Relaxed structures from a DFT study of these cases:
- (cyclopentadienyl)trimethoxohafnium adsorbed on Cu2O(100) with 5.6 bridging OH per nm² (a model of copper's native oxide)
- the reaction O-H* + HfCp(OMe)3 → O-Hf(C5H5)(OMe)2* + MeOH (HfCp(OMe)3 = (cyclopentadienyl)trimethoxohafnium) on Cu2O(100) with 5.6 bridging OH per nm² (a model of copper's native oxide)
- the reaction HfCp(OMe)3 → Hf(C5H5)(OMe)2* + OMe* (with one of the surface's OH pulled off it and onto the Hf, so that the unit has no bond to the surface; HfCp(OMe)3 = (cyclopentadienyl)trimethoxohafnium) on Cu2O(100) with 5.6 bridging OH per nm² (a model of copper's native oxide)
- the reaction O-H* + HfCp(OMe)3 → O-Hf(OMe)3* + CpH (HfCp(OMe)3 = (cyclopentadienyl)trimethoxohafnium) on Cu2O(100) with 5.6 bridging OH per nm² (a model of copper's native oxide)

They can include metastable forms and reference structures, such as a clean host or a free molecule. Learned potentials proposed many of the starting structures, and made any amorphous part.

A slab (Cu64H16O40), relaxed in r2SCAN+rVV10 with the first 56 atoms held:
120
Lattice="11.9648 0 0 0 11.9648 0 0 0 32.5" pbc="T T F"
H 2.984 0.804 6.008
H 8.967 0.816 6.012
H 5.975 3.802 6.002
H 11.955 3.81 6.005
H 2.991 6.791 6.003
H 8.97 6.787 6
H -0.001 9.783 6.015
H 5.982 9.79 6.003
O 5.976 2.989 6.521
O 11.957 2.994 6.521
O 2.989 5.976 6.522
O 8.971 5.975 6.521
O 5.98 8.975 6.521
O 11.962 8.967 6.53
O 2.984 11.954 6.526
O 8.966 11.963 6.525
Cu 1.565 0.014 7.71
Cu 4.402 0.014 7.711
Cu 7.549 0.019 7.712
Cu 10.384 0.017 7.71
Cu 1.411 3.013 7.706
Cu 4.558 3.011 7.706
Cu 7.394 3.013 7.707
Cu 10.54 3.014 7.707
Cu 1.57 6.001 7.706
Cu 4.406 5.999 7.708
Cu 7.552 5.999 7.706
Cu 10.388 6.001 7.708
Cu 1.416 8.988 7.714
Cu 4.563 8.997 7.706
Cu 7.397 8.995 7.708
Cu 10.542 8.988 7.713
O 5.975 0.001 8.656
O 2.984 2.988 8.651
O 8.967 2.99 8.653
O 5.98 5.982 8.652
O 11.962 5.983 8.652
O 2.992 8.972 8.655
O 8.968 8.971 8.656
O 11.957 11.963 8.655
Cu 2.983 1.487 9.714
Cu 5.978 1.505 9.71
Cu 8.969 1.488 9.714
Cu 11.958 1.503 9.708
Cu 2.985 4.491 9.708
Cu 5.98 4.481 9.716
Cu 8.97 4.493 9.71
Cu 11.96 4.482 9.714
Cu 2.989 7.469 9.715
Cu 5.978 7.486 9.708
Cu 8.969 7.469 9.718
Cu 11.961 7.485 9.71
Cu 2.986 10.476 9.71
Cu 5.977 10.464 9.718
Cu 8.969 10.476 9.71
Cu 11.958 10.46 9.715
O 5.976 2.99 10.789
O 11.962 2.99 10.789
O 2.992 5.978 10.789
O 8.962 5.978 10.794
O 5.974 8.971 10.79
O 11.957 8.969 10.794
O 2.989 11.962 10.79
O 8.977 11.962 10.79
Cu 1.492 2.982 11.859
Cu 4.488 2.989 11.866
Cu 7.466 2.986 11.864
Cu 10.473 2.987 11.867
Cu 1.5 5.978 11.863
Cu 4.478 5.98 11.87
Cu 7.471 5.975 11.87
Cu 10.457 5.967 11.863
Cu 1.48 8.969 11.873
Cu 4.482 8.974 11.865
Cu 7.461 8.967 11.871
Cu 10.462 8.966 11.864
Cu 1.5 11.954 11.866
Cu 4.481 11.959 11.866
Cu 7.487 11.963 11.864
Cu 10.47 11.957 11.862
O 5.987 0 12.922
O 2.989 2.983 12.925
O 8.97 2.983 12.922
O 5.975 5.974 12.935
O 11.96 5.963 12.924
O 2.983 8.978 12.928
O 8.963 8.969 12.934
O 0.002 11.949 12.929
Cu 2.984 1.415 13.877
Cu 8.979 1.409 13.867
Cu 0.006 1.564 13.865
Cu 5.98 1.565 13.88
Cu 0.035 4.394 13.879
Cu 5.969 4.403 13.882
Cu 2.973 4.552 13.875
Cu 8.951 4.558 13.864
Cu 2.998 7.404 13.869
Cu 8.975 7.394 13.88
Cu 5.973 7.55 13.875
Cu 11.933 7.534 13.875
Cu 5.981 10.397 13.872
Cu 11.945 10.372 13.872
Cu 2.975 10.545 13.882
Cu 9.002 10.542 13.883
O 3.047 5.978 15.041
O 5.929 8.977 15.046
O 2.904 0.001 15.06
O 5.906 2.981 15.059
O 11.959 2.974 15.065
O 8.936 5.97 15.06
O 0 8.951 15.06
O 8.981 11.963 15.066
H 9.806 0.031 15.567
H 0.813 2.941 15.574
H 6.684 2.992 15.63
H 9.751 5.936 15.576
H 2.275 6.005 15.619
H 6.718 8.972 15.602
H 11.155 8.962 15.584
H 3.683 11.958 15.63

A slab (C7Cu64H26HfO42), relaxed in r2SCAN+rVV10 with the first 56 atoms held:
140
Lattice="11.9648 0 0 0 11.9648 0 0 0 32.5" pbc="T T F"
H 2.984 0.804 6.008
H 8.967 0.816 6.012
H 5.975 3.802 6.002
H 11.955 3.81 6.005
H 2.991 6.791 6.003
H 8.97 6.787 6
H -0.001 9.783 6.015
H 5.982 9.79 6.003
O 5.976 2.989 6.521
O 11.957 2.994 6.521
O 2.989 5.976 6.522
O 8.971 5.975 6.521
O 5.98 8.975 6.521
O 11.962 8.967 6.53
O 2.984 11.954 6.526
O 8.966 11.963 6.525
Cu 1.565 0.014 7.71
Cu 4.402 0.014 7.711
Cu 7.549 0.019 7.712
Cu 10.384 0.017 7.71
Cu 1.411 3.013 7.706
Cu 4.558 3.011 7.706
Cu 7.394 3.013 7.707
Cu 10.54 3.014 7.707
Cu 1.57 6.001 7.706
Cu 4.406 5.999 7.708
Cu 7.552 5.999 7.706
Cu 10.388 6.001 7.708
Cu 1.416 8.988 7.714
Cu 4.563 8.997 7.706
Cu 7.397 8.995 7.708
Cu 10.542 8.988 7.713
O 5.975 0.001 8.656
O 2.984 2.988 8.651
O 8.967 2.99 8.653
O 5.98 5.982 8.652
O 11.962 5.983 8.652
O 2.992 8.972 8.655
O 8.968 8.971 8.656
O 11.957 11.963 8.655
Cu 2.983 1.487 9.714
Cu 5.978 1.505 9.71
Cu 8.969 1.488 9.714
Cu 11.958 1.503 9.708
Cu 2.985 4.491 9.708
Cu 5.98 4.481 9.716
Cu 8.97 4.493 9.71
Cu 11.96 4.482 9.714
Cu 2.989 7.469 9.715
Cu 5.978 7.486 9.708
Cu 8.969 7.469 9.718
Cu 11.961 7.485 9.71
Cu 2.986 10.476 9.71
Cu 5.977 10.464 9.718
Cu 8.969 10.476 9.71
Cu 11.958 10.46 9.715
O 0.001 2.988 10.793
O 5.989 2.99 10.795
O 2.998 5.978 10.787
O 8.906 5.979 10.789
O 0.002 8.969 10.788
O 5.999 8.971 10.789
O 2.995 11.963 10.791
O 8.977 11.962 10.79
Cu 1.482 5.932 11.827
Cu 10.407 5.933 11.841
Cu 1.517 8.977 11.831
Cu 1.51 0.021 11.871
Cu 4.49 0.003 11.863
Cu 7.495 0 11.876
Cu 10.471 0.017 11.859
Cu 1.502 2.988 11.863
Cu 4.505 2.998 11.882
Cu 7.478 2.987 11.879
Cu 10.479 2.983 11.877
Cu 4.472 5.984 11.885
Cu 7.43 5.984 11.886
Cu 4.511 8.981 11.864
Cu 7.483 8.985 11.874
Cu 10.474 8.969 11.86
O 0.004 0.036 12.927
O 5.991 0.003 12.927
O 3 2.998 12.937
O 8.98 2.979 12.946
O 11.926 5.879 12.863
O 3.005 9.006 12.909
O 8.985 8.998 12.935
O 5.95 5.988 12.974
Cu 0.042 7.511 13.704
Cu 2.988 7.425 13.846
Cu 0.084 10.391 13.8
Cu 3.016 1.427 13.886
Cu 9.035 1.408 13.895
Cu 0.044 1.587 13.906
Cu 6.015 1.566 13.887
Cu 0.028 4.356 13.89
Cu 5.985 4.405 13.902
Cu 8.962 4.546 13.905
Cu 2.941 4.571 13.889
Cu 8.912 7.41 13.855
Cu 5.968 7.573 13.904
Cu 5.991 10.406 13.889
Cu 3.021 10.571 13.872
Cu 9.054 10.559 13.897
O 0.18 8.922 14.87
O 2.962 6.013 15.024
O 8.819 5.99 15.035
O 2.999 0.012 15.081
O 9.1 0 15.101
O 0.061 2.974 15.129
O 5.985 2.976 15.076
O 5.959 9.001 15.086
H 9.969 0.024 15.523
H 3.825 0.019 15.582
H 0.922 2.976 15.569
H 6.802 2.992 15.591
H 2.142 6.098 15.551
H 6.785 8.991 15.585
H 9.535 6.104 15.677
H 1.009 11.245 16.601
O 0.74 6.397 16.663
Hf 0.025 8.234 16.684
H 8.624 9.361 16.847
O 10.094 7.914 16.923
H 8.061 7.675 17.016
H 2.909 9.433 17.052
H 11.954 4.589 17.309
H 1.762 4.739 17.333
C 8.836 8.39 17.315
C 0.962 10.473 17.356
C 0.82 5.271 17.51
C 1.975 9.512 17.591
C 11.854 10.2 18.235
H 10.922 10.744 18.293
H 8.787 8.517 18.403
H 0.789 5.562 18.566
C 1.537 8.662 18.639
H 2.085 7.822 19.039
C 0.248 9.082 19.035
H 11.598 8.625 19.796

A slab (C7Cu64H26HfO42), relaxed in r2SCAN+rVV10 with the first 56 atoms held:
140
Lattice="11.9648 0 0 0 11.9648 0 0 0 32.5" pbc="T T F"
H 2.984 0.804 6.008
H 8.967 0.816 6.012
H 5.975 3.802 6.002
H 11.955 3.81 6.005
H 2.991 6.791 6.003
H 8.97 6.787 6
H -0.001 9.783 6.015
H 5.982 9.79 6.003
O 5.976 2.989 6.521
O 11.957 2.994 6.521
O 2.989 5.976 6.522
O 8.971 5.975 6.521
O 5.98 8.975 6.521
O 11.962 8.967 6.53
O 2.984 11.954 6.526
O 8.966 11.963 6.525
Cu 1.565 0.014 7.71
Cu 4.402 0.014 7.711
Cu 7.549 0.019 7.712
Cu 10.384 0.017 7.71
Cu 1.411 3.013 7.706
Cu 4.558 3.011 7.706
Cu 7.394 3.013 7.707
Cu 10.54 3.014 7.707
Cu 1.57 6.001 7.706
Cu 4.406 5.999 7.708
Cu 7.552 5.999 7.706
Cu 10.388 6.001 7.708
Cu 1.416 8.988 7.714
Cu 4.563 8.997 7.706
Cu 7.397 8.995 7.708
Cu 10.542 8.988 7.713
O 5.975 0.001 8.656
O 2.984 2.988 8.651
O 8.967 2.99 8.653
O 5.98 5.982 8.652
O 11.962 5.983 8.652
O 2.992 8.972 8.655
O 8.968 8.971 8.656
O 11.957 11.963 8.655
Cu 2.983 1.487 9.714
Cu 5.978 1.505 9.71
Cu 8.969 1.488 9.714
Cu 11.958 1.503 9.708
Cu 2.985 4.491 9.708
Cu 5.98 4.481 9.716
Cu 8.97 4.493 9.71
Cu 11.96 4.482 9.714
Cu 2.989 7.469 9.715
Cu 5.978 7.486 9.708
Cu 8.969 7.469 9.718
Cu 11.961 7.485 9.71
Cu 2.986 10.476 9.71
Cu 5.977 10.464 9.718
Cu 8.969 10.476 9.71
Cu 11.958 10.46 9.715
O 6 2.99 10.796
O 11.962 2.988 10.792
O 3.009 5.977 10.786
O 8.947 5.979 10.793
O 5.959 8.971 10.792
O 11.961 8.97 10.787
O 3.018 11.962 10.789
O 8.939 11.963 10.788
Cu 1.518 0.02 11.845
Cu 10.444 0.028 11.838
Cu 10.45 5.932 11.849
Cu 1.499 8.958 11.848
Cu 10.448 8.958 11.834
Cu 1.503 2.984 11.855
Cu 4.513 2.992 11.876
Cu 7.484 3.012 11.886
Cu 10.477 3.005 11.881
Cu 1.515 5.929 11.851
Cu 4.485 5.978 11.879
Cu 7.466 5.984 11.882
Cu 4.479 8.962 11.884
Cu 7.45 8.967 11.865
Cu 4.495 11.957 11.883
Cu 7.467 11.96 11.886
O 11.963 0.055 12.872
O 3.005 2.994 12.926
O 0.002 5.862 12.885
O 2.977 8.956 12.942
O 8.959 8.967 12.911
O 8.984 3.04 12.957
O 5.974 5.983 12.955
O 5.981 11.955 12.967
Cu -0.001 7.492 13.726
Cu 11.957 10.422 13.764
Cu 3.01 1.419 13.871
Cu 9.008 1.456 13.879
Cu 0.048 1.575 13.889
Cu 6.008 1.573 13.897
Cu 0.048 4.327 13.891
Cu 5.998 4.409 13.896
Cu 2.994 4.561 13.889
Cu 9.018 4.594 13.939
Cu 2.972 7.375 13.883
Cu 8.959 7.408 13.885
Cu 5.993 7.555 13.901
Cu 6.001 10.379 13.91
Cu 2.987 10.545 13.866
Cu 8.989 10.546 13.852
O 11.935 8.951 14.824
O 8.981 0.013 15.029
O 2.971 -0.001 15.06
O 0.077 2.943 15.125
O 5.99 2.991 15.083
O 2.96 5.969 15.095
O 8.944 6.02 15.095
O 5.976 8.964 15.1
H 0.935 2.942 15.571
H 6.815 3 15.586
H 3.796 5.975 15.579
H 6.802 8.951 15.601
H 9.791 11.944 15.554
H 3.789 11.955 15.573
H 9.723 6.127 15.677
H 2.62 9.052 16.449
Hf 11.466 8.595 16.683
H 0.73 5.295 16.766
O 11.141 6.66 16.775
H 8.002 10.491 16.838
O 9.703 9.348 16.869
H 1.178 11.248 16.911
H 11.072 4.614 16.986
C 11.719 5.46 17.238
C 1.888 9.17 17.238
C 8.541 9.801 17.498
C 1.112 10.33 17.478
H 7.889 8.957 17.752
H 1.889 7.175 18.219
C 1.497 8.179 18.165
H 11.85 5.491 18.325
H 8.776 10.337 18.425
C 0.25 10.057 18.571
C 0.484 8.728 18.994
H 11.491 10.739 18.992
H 11.933 8.214 19.792

A slab (Cu64H16O40), relaxed in r2SCAN+rVV10 with the first 56 atoms held:
120
Lattice="11.9648 0 0 0 11.9648 0 0 0 32.5" pbc="T T F"
H 2.984 0.804 6.008
H 8.967 0.816 6.012
H 5.975 3.802 6.002
H 11.955 3.81 6.005
H 2.991 6.791 6.003
H 8.97 6.787 6
H -0.001 9.783 6.015
H 5.982 9.79 6.003
O 5.976 2.989 6.521
O 11.957 2.994 6.521
O 2.989 5.976 6.522
O 8.971 5.975 6.521
O 5.98 8.975 6.521
O 11.962 8.967 6.53
O 2.984 11.954 6.526
O 8.966 11.963 6.525
Cu 1.565 0.014 7.71
Cu 4.402 0.014 7.711
Cu 7.549 0.019 7.712
Cu 10.384 0.017 7.71
Cu 1.411 3.013 7.706
Cu 4.558 3.011 7.706
Cu 7.394 3.013 7.707
Cu 10.54 3.014 7.707
Cu 1.57 6.001 7.706
Cu 4.406 5.999 7.708
Cu 7.552 5.999 7.706
Cu 10.388 6.001 7.708
Cu 1.416 8.988 7.714
Cu 4.563 8.997 7.706
Cu 7.397 8.995 7.708
Cu 10.542 8.988 7.713
O 5.975 0.001 8.656
O 2.984 2.988 8.651
O 8.967 2.99 8.653
O 5.98 5.982 8.652
O 11.962 5.983 8.652
O 2.992 8.972 8.655
O 8.968 8.971 8.656
O 11.957 11.963 8.655
Cu 2.983 1.487 9.714
Cu 5.978 1.505 9.71
Cu 8.969 1.488 9.714
Cu 11.958 1.503 9.708
Cu 2.985 4.491 9.708
Cu 5.98 4.481 9.716
Cu 8.97 4.493 9.71
Cu 11.96 4.482 9.714
Cu 2.989 7.469 9.715
Cu 5.978 7.486 9.708
Cu 8.969 7.469 9.718
Cu 11.961 7.485 9.71
Cu 2.986 10.476 9.71
Cu 5.977 10.464 9.718
Cu 8.969 10.476 9.71
Cu 11.958 10.46 9.715
O 5.979 2.99 10.792
O 11.962 2.99 10.788
O 2.979 5.977 10.79
O 8.973 5.978 10.793
O 5.977 8.97 10.791
O 11.961 8.97 10.792
O 2.991 11.962 10.79
O 8.972 11.962 10.79
Cu 1.488 2.987 11.864
Cu 4.491 2.988 11.87
Cu 7.476 2.981 11.86
Cu 10.476 2.986 11.869
Cu 1.49 5.976 11.871
Cu 4.469 5.975 11.868
Cu 7.474 5.977 11.859
Cu 10.46 5.976 11.874
Cu 1.488 8.966 11.867
Cu 4.49 8.967 11.871
Cu 7.473 8.974 11.859
Cu 10.473 8.969 11.871
Cu 1.503 11.959 11.866
Cu 4.483 11.958 11.863
Cu 7.484 11.96 11.868
Cu 10.465 11.959 11.862
O 2.99 2.988 12.928
O 8.974 2.975 12.926
O 5.974 5.977 12.926
O 11.957 5.975 12.937
O 2.99 8.966 12.931
O 8.971 8.981 12.927
O 0.003 11.957 12.923
O 5.983 11.957 12.927
Cu 3.005 1.415 13.874
Cu 8.997 1.406 13.879
Cu 0.014 1.56 13.875
Cu 5.987 1.57 13.865
Cu 6.011 4.405 13.876
Cu 11.963 4.402 13.881
Cu 2.993 4.559 13.875
Cu 8.966 4.551 13.868
Cu 2.995 7.393 13.877
Cu 8.967 7.405 13.868
Cu 6.007 7.549 13.878
Cu 11.963 7.548 13.882
Cu 0.014 10.39 13.876
Cu 5.987 10.381 13.867
Cu 3.005 10.539 13.876
Cu 8.994 10.549 13.88
O 9.004 5.978 15.041
O 5.986 2.984 15.061
O 11.928 2.976 15.055
O 2.965 5.975 15.062
O 5.983 8.969 15.064
O 11.927 8.974 15.056
O 2.978 11.96 15.058
O 8.964 11.96 15.073
H 0.755 2.986 15.606
H 6.811 2.952 15.561
H 3.772 5.973 15.591
H 8.201 5.979 15.576
H 0.755 8.966 15.607
H 6.807 8.999 15.565
H 3.785 11.96 15.587
H 9.774 11.959 15.597

A slab (C8Cu64H30HfO43), relaxed in r2SCAN+rVV10 with the first 56 atoms held:
146
Lattice="11.9648 0 0 0 11.9648 0 0 0 32.5" pbc="T T F"
H 2.984 0.804 6.008
H 8.967 0.816 6.012
H 5.975 3.802 6.002
H 11.955 3.81 6.005
H 2.991 6.791 6.003
H 8.97 6.787 6
H -0.001 9.783 6.015
H 5.982 9.79 6.003
O 5.976 2.989 6.521
O 11.957 2.994 6.521
O 2.989 5.976 6.522
O 8.971 5.975 6.521
O 5.98 8.975 6.521
O 11.962 8.967 6.53
O 2.984 11.954 6.526
O 8.966 11.963 6.525
Cu 1.565 0.014 7.71
Cu 4.402 0.014 7.711
Cu 7.549 0.019 7.712
Cu 10.384 0.017 7.71
Cu 1.411 3.013 7.706
Cu 4.558 3.011 7.706
Cu 7.394 3.013 7.707
Cu 10.54 3.014 7.707
Cu 1.57 6.001 7.706
Cu 4.406 5.999 7.708
Cu 7.552 5.999 7.706
Cu 10.388 6.001 7.708
Cu 1.416 8.988 7.714
Cu 4.563 8.997 7.706
Cu 7.397 8.995 7.708
Cu 10.542 8.988 7.713
O 5.975 0.001 8.656
O 2.984 2.988 8.651
O 8.967 2.99 8.653
O 5.98 5.982 8.652
O 11.962 5.983 8.652
O 2.992 8.972 8.655
O 8.968 8.971 8.656
O 11.957 11.963 8.655
Cu 2.983 1.487 9.714
Cu 5.978 1.505 9.71
Cu 8.969 1.488 9.714
Cu 11.958 1.503 9.708
Cu 2.985 4.491 9.708
Cu 5.98 4.481 9.716
Cu 8.97 4.493 9.71
Cu 11.96 4.482 9.714
Cu 2.989 7.469 9.715
Cu 5.978 7.486 9.708
Cu 8.969 7.469 9.718
Cu 11.961 7.485 9.71
Cu 2.986 10.476 9.71
Cu 5.977 10.464 9.718
Cu 8.969 10.476 9.71
Cu 11.958 10.46 9.715
O 5.949 2.992 10.791
O 11.953 2.99 10.785
O 3.012 5.977 10.789
O 8.976 5.977 10.794
O 5.987 8.972 10.789
O 11.913 8.97 10.794
O 3.008 11.962 10.794
O 8.987 11.96 10.787
Cu 1.509 5.982 11.847
Cu 1.456 8.98 11.844
Cu 4.472 8.98 11.831
Cu 4.506 0.03 11.869
Cu 7.513 0.025 11.877
Cu 1.478 2.982 11.86
Cu 4.454 2.993 11.867
Cu 7.433 2.982 11.871
Cu 10.458 2.957 11.853
Cu 4.51 5.978 11.862
Cu 7.507 5.965 11.894
Cu 10.471 5.978 11.863
Cu 7.458 8.963 11.891
Cu 10.435 8.961 11.894
Cu 10.477 11.949 11.863
Cu 1.515 11.951 11.868
O 6.018 0.08 12.931
O 8.949 2.937 12.905
O 2.96 2.971 12.942
O 0.013 5.987 12.914
O 6.006 5.978 12.941
O 2.969 8.994 12.887
O 0.01 11.941 12.927
O 8.941 8.946 12.976
Cu 0.041 4.38 13.819
Cu 9.181 4.509 13.815
Cu 2.929 7.413 13.829
Cu 0.032 7.58 13.843
Cu 5.818 7.576 13.825
Cu 2.959 1.391 13.883
Cu 9.039 1.389 13.884
Cu 0.038 1.552 13.87
Cu 5.858 1.609 13.93
Cu 5.734 4.416 13.878
Cu 2.957 4.556 13.882
Cu 9.109 7.365 13.894
Cu 0.01 10.375 13.885
Cu 5.898 10.469 13.85
Cu 9.038 10.539 13.888
Cu 2.978 10.553 13.862
O 0.03 2.982 15.045
O 9.167 5.905 15.05
O 2.834 6.002 15.017
O 5.668 9.028 14.954
O 5.54 3.008 15.074
O 0.005 8.963 15.087
O 2.94 11.943 15.087
O 9.089 11.951 15.089
H 0.867 2.993 15.527
H 9.955 11.96 15.518
H 3.574 6.082 15.645
H 6.352 8.929 15.642
H 0.85 8.964 15.556
H 3.775 11.954 15.572
H 6.213 3.202 15.742
H 7.687 5.444 15.77
H 11.127 6.011 15.788
C 10.096 5.888 16.138
O 6.89 5.274 16.328
H 3.581 8.779 16.461
H 9.22 8.964 16.485
H 10.019 4.932 16.664
H 9.861 6.709 16.823
O 7.362 8.238 17.005
H 8.04 10.184 16.988
O 4.502 7.054 17.09
H 2.515 7.562 17.214
C 8.402 9.17 17.185
C 3.502 8.032 17.26
Hf 6.353 6.678 17.569
H 3.605 8.541 18.226
H 8.792 9.123 18.208
H 7.935 4.417 19.07
C 7.354 5.269 19.391
H 5.284 4.447 19.483
H 8.871 6.892 19.514
C 5.954 5.287 19.594
C 7.843 6.574 19.612
C 5.584 6.604 19.97
C 6.748 7.399 19.977
H 4.58 6.942 20.18
H 6.796 8.456 20.192

A slab (C3Cu64H24HfO43), relaxed in r2SCAN+rVV10 with the first 56 atoms held:
135
Lattice="11.9648 0 0 0 11.9648 0 0 0 32.5" pbc="T T F"
H 2.984 0.804 6.008
H 8.967 0.816 6.012
H 5.975 3.802 6.002
H 11.955 3.81 6.005
H 2.991 6.791 6.003
H 8.97 6.787 6
H 5.982 9.79 6.003
H 11.963 9.783 6.015
O 5.976 2.989 6.521
O 11.957 2.994 6.521
O 2.989 5.976 6.522
O 8.971 5.975 6.521
O 5.98 8.975 6.521
O 11.962 8.967 6.53
O 2.984 11.954 6.526
O 8.966 11.963 6.525
Cu 1.565 0.014 7.71
Cu 4.402 0.014 7.711
Cu 7.549 0.019 7.711
Cu 10.384 0.017 7.71
Cu 1.411 3.013 7.706
Cu 4.558 3.011 7.706
Cu 7.394 3.013 7.707
Cu 10.54 3.014 7.707
Cu 1.57 6.001 7.707
Cu 4.406 5.999 7.708
Cu 7.552 5.999 7.706
Cu 10.388 6.001 7.708
Cu 1.416 8.988 7.714
Cu 4.563 8.997 7.707
Cu 7.397 8.995 7.708
Cu 10.542 8.988 7.713
O 5.975 0.001 8.656
O 2.984 2.989 8.651
O 8.967 2.991 8.653
O 5.98 5.982 8.652
O 11.962 5.983 8.652
O 2.992 8.972 8.655
O 8.968 8.971 8.656
O 11.957 11.963 8.655
Cu 2.983 1.487 9.713
Cu 5.978 1.505 9.71
Cu 8.969 1.488 9.714
Cu 11.959 1.503 9.708
Cu 2.985 4.491 9.708
Cu 5.98 4.481 9.716
Cu 8.97 4.493 9.71
Cu 11.96 4.482 9.714
Cu 2.989 7.469 9.715
Cu 5.978 7.486 9.708
Cu 8.969 7.469 9.718
Cu 11.961 7.485 9.71
Cu 2.986 10.476 9.71
Cu 5.977 10.463 9.717
Cu 8.969 10.476 9.71
Cu 11.958 10.46 9.715
O 0.032 2.989 10.786
O 5.956 2.99 10.79
O 2.977 5.977 10.787
O 8.955 5.978 10.796
O 5.979 8.97 10.794
O 11.952 8.97 10.789
O 3.021 11.962 10.789
O 8.955 11.963 10.792
Cu 10.465 0.018 11.842
Cu 7.459 2.995 11.844
Cu 10.497 3.002 11.844
Cu 10.441 8.972 11.836
Cu 1.53 0.005 11.859
Cu 1.514 2.984 11.875
Cu 4.484 2.983 11.888
Cu 1.493 5.965 11.869
Cu 4.461 5.987 11.869
Cu 7.453 5.978 11.859
Cu 10.454 5.952 11.86
Cu 1.474 8.967 11.869
Cu 4.488 8.962 11.874
Cu 7.477 8.966 11.867
Cu 4.498 11.938 11.886
Cu 7.477 11.95 11.889
O 0.015 0.029 12.892
O 8.979 3.017 12.875
O 11.957 5.945 12.925
O 5.957 5.976 12.93
O 2.976 8.965 12.924
O 8.974 8.97 12.944
O 2.997 2.979 12.965
O 5.986 11.932 12.967
Cu 9.01 1.464 13.84
Cu 11.855 7.561 13.795
Cu 11.854 10.415 13.816
Cu 3.014 1.394 13.894
Cu 0.042 1.577 13.875
Cu 5.998 1.553 13.891
Cu 0.033 4.378 13.882
Cu 5.974 4.399 13.872
Cu 2.989 4.564 13.894
Cu 8.922 4.556 13.868
Cu 2.973 7.401 13.882
Cu 8.921 7.376 13.872
Cu 6.089 7.537 13.889
Cu 6.125 10.366 13.917
Cu 2.999 10.526 13.885
Cu 9.007 10.578 13.866
O 11.699 8.99 14.938
O 9.033 0.063 15.036
O 8.777 5.957 15.041
O 0.033 2.97 15.087
O 5.959 2.982 15.062
O 2.939 5.988 15.075
O 6.22 8.938 15.073
O 2.99 11.937 15.078
H 9.87 0.092 15.517
H 7.102 8.907 15.495
H 0.87 2.97 15.571
H 6.771 2.999 15.583
H 3.751 6 15.597
H 3.814 11.928 15.582
H 9.489 5.974 15.712
Hf 10.569 8.551 16.466
O 8.694 9.176 16.529
H 0.623 5.762 16.594
H 7.652 10.93 16.845
O 10.731 6.644 16.883
H 11.293 4.684 17.154
C 11.71 5.69 17.247
H 1.154 10.606 17.154
C 8.017 10.066 17.408
O 11.455 9.569 17.818
H 7.168 9.552 17.866
C 0.623 10.364 18.082
H 8.685 10.421 18.199
H 0.061 5.848 18.282
H 0.317 11.296 18.565
H 1.305 9.834 18.751
